Relaxed structures: Fm-3m Ni(100) on P42/nmc ZrO2(001)

2 cells of Ni(100) on 1 of ZrO2(001), with [010] along [100]; the film is strained by +3.7% and +3.7% in the plane and −4.0% along its normal. The learned potential PET-MAD placed the film on the substrate, for up to three pairs of terminations. DFT then relaxed up to 6 Å on each side of the interface, with the rest of the substrate held and the rest of the film rigid, and the same atoms of each slab alone.

The interface (Ni14O14Zr7), relaxed in r2SCAN+rVV10:
35
Lattice="3.5958 0 0 0 3.5958 0 0 0 43.2" pbc="T T F"
O 1.779 0.008 7.075
Zr 1.781 1.804 8.023
O 3.58 1.808 8.96
O 1.781 0.009 9.692
Zr 3.577 0.001 10.663
O 3.589 1.799 11.668
O 1.796 0 12.273
Zr 1.798 1.798 13.282
O 0 1.798 14.323
O 1.798 0 14.842
Zr 0 0 15.883
O 0 1.798 16.924
O 1.798 0 17.442
Zr 1.798 1.798 18.483
O 0 1.813 19.509
O 1.798 0.022 20.07
Zr 0 0.045 21.09
O 0.001 1.841 22.095
O 1.801 0.051 22.72
Zr 1.81 1.849 23.681
O 0.009 1.964 24.678
Ni 0.925 1.05 26.174
Ni 2.682 2.912 26.16
Ni 2.682 1.074 27.83
Ni 0.922 2.891 27.831
Ni 0.898 1.084 29.484
Ni 2.705 2.885 29.484
Ni 2.701 1.086 31.136
Ni 0.903 2.884 31.136
Ni 0.903 1.086 32.801
Ni 2.701 2.884 32.801
Ni 2.701 1.086 34.465
Ni 0.903 2.884 34.465
Ni 0.903 1.086 36.13
Ni 2.701 2.884 36.13

The strained slab of Fm-3m Ni(100) alone (Ni14), relaxed in r2SCAN+rVV10:
14
Lattice="3.5958 0 0 0 3.5958 0 0 0 23.04" pbc="T T F"
Ni 0.906 1.103 6.594
Ni 2.704 2.901 6.594
Ni 2.704 1.103 8.178
Ni 0.906 2.901 8.178
Ni 0.906 1.103 9.859
Ni 2.704 2.901 9.859
Ni 2.704 1.103 11.52
Ni 0.906 2.901 11.52
Ni 0.906 1.103 13.185
Ni 2.704 2.901 13.185
Ni 2.704 1.103 14.849
Ni 0.906 2.901 14.849
Ni 0.906 1.103 16.514
Ni 2.704 2.901 16.514
